Relaxed surfaces of MoN4Ti4 (I4/m)

Miller indices refer to the conventional cell with roughly a = 6.6 Å, c = 4.3 Å. A slab's termination, or an adsorbate's site, needn't be the most stable one. Unless it was free, the lattice is the bulk crystal's, which may come from another functional.

A (001) slab (5 Mo, 20 N and 20 Ti atoms), relaxed in r2SCAN:
45
Lattice="6.6433 0 0 0 6.6433 0 0 0 23.1765" pbc="T T F"
N 2.041 0.716 7.289
N 5.927 2.041 7.289
N 0.716 4.602 7.289
N 4.602 5.927 7.289
Mo 0 0 7.448
Ti 4.051 1.228 7.46
Ti 1.228 2.592 7.46
Ti 5.416 4.051 7.46
Ti 2.592 5.416 7.46
Ti 1.995 0.678 9.49
N 3.987 1.292 9.468
Ti 5.966 1.995 9.49
N 1.292 2.656 9.468
Mo 3.322 3.322 9.455
N 5.351 3.987 9.468
Ti 0.678 4.649 9.49
N 2.656 5.351 9.468
Ti 4.649 5.966 9.49
Mo 0 0 11.588
N 2.034 0.688 11.588
Ti 4.021 1.29 11.588
N 5.955 2.034 11.588
Ti 1.29 2.622 11.588
Ti 5.353 4.021 11.588
N 0.688 4.609 11.588
Ti 2.622 5.353 11.588
N 4.609 5.955 11.588
Ti 1.995 0.678 13.686
N 3.987 1.292 13.709
Ti 5.966 1.995 13.686
N 1.292 2.656 13.709
Mo 3.322 3.322 13.722
N 5.351 3.987 13.709
Ti 0.678 4.649 13.686
N 2.656 5.351 13.709
Ti 4.649 5.966 13.686
Mo 0 0 15.729
Ti 4.051 1.228 15.716
Ti 1.228 2.592 15.716
Ti 5.416 4.051 15.716
Ti 2.592 5.416 15.716
N 2.041 0.716 15.887
N 5.927 2.041 15.887
N 0.716 4.602 15.887
N 4.602 5.927 15.887

A (130) slab (5 Mo, 20 N and 20 Ti atoms), relaxed in r2SCAN:
45
Lattice="4.2383 0 0 2.1191 10.504 0 0 0 23.1822" pbc="T T F"
N 2.119 2.123 7.235
N 0 0 7.288
N 2.119 6.313 7.296
N 4.238 4.2 7.352
Ti 2.119 0.136 7.499
Ti 4.239 2.111 7.473
Ti 2.12 4.172 7.502
Ti 4.239 6.222 7.478
Mo 2.119 8.411 7.548
Ti 2.119 6.31 9.437
Mo 2.119 2.113 9.465
N 2.119 4.241 9.501
Ti 4.239 4.215 9.539
N 4.238 6.281 9.451
N 2.119 8.403 9.549
Ti 4.239 8.388 9.503
Ti 2.119 10.469 9.458
N 4.238 10.47 9.48
Ti 2.119 0.024 11.519
N 4.238 0.007 11.561
N 2.119 2.094 11.621
Ti 2.119 4.167 11.595
N 4.238 4.162 11.604
Mo 4.238 6.302 11.591
Ti 2.119 8.438 11.587
N 4.238 8.443 11.578
Ti 4.238 2.077 11.664
N 2.119 4.202 13.633
Ti 4.238 8.389 13.643
Ti 2.119 2.135 13.724
N 4.238 2.134 13.702
Ti 4.238 4.217 13.679
Ti 2.119 6.295 13.745
N 4.238 6.324 13.731
N 2.119 8.364 13.681
Mo 2.119 10.491 13.718
Mo 2.119 4.194 15.635
Ti 4.238 1.965 15.683
Ti 4.238 6.383 15.705
Ti 2.119 8.433 15.68
Ti 4.238 10.493 15.709
N 4.238 8.405 15.83
N 2.119 2.101 15.894
N 2.119 6.292 15.886
N 2.119 10.482 15.947

A (101) slab (3 Mo, 12 N and 12 Ti atoms), relaxed in r2SCAN:
27
Lattice="5.1534 0 0 0.8714 5.0792 0 0 0 24.6825" pbc="T T F"
Ti 3.626 4.608 7.562
N 5.145 3.439 7.699
Ti 1.572 2.366 8.186
N 3.366 1.132 8.335
Mo 0.879 5.033 8.737
N 2.614 3.845 9.118
Ti 4.228 2.574 9.405
N 0.859 1.61 9.869
Ti 2.488 0.392 10.201
Ti 1.774 3.181 10.931
N 3.401 1.977 11.249
Ti 5.133 0.907 11.645
N 2.53 4.786 11.993
Mo 4.282 3.61 12.341
N 0.881 2.434 12.689
Ti 2.559 1.233 13.038
N 4.291 0.164 13.433
Ti 1.637 4.039 13.752
Ti 5.205 1.749 14.481
N 1.68 0.531 14.814
Ti 4.336 4.646 15.277
N 0.796 3.375 15.564
Mo 2.531 2.187 15.946
N 4.326 1.008 16.348
Ti 1.839 4.854 16.497
N 3.419 3.781 16.983
Ti 4.938 2.612 17.121
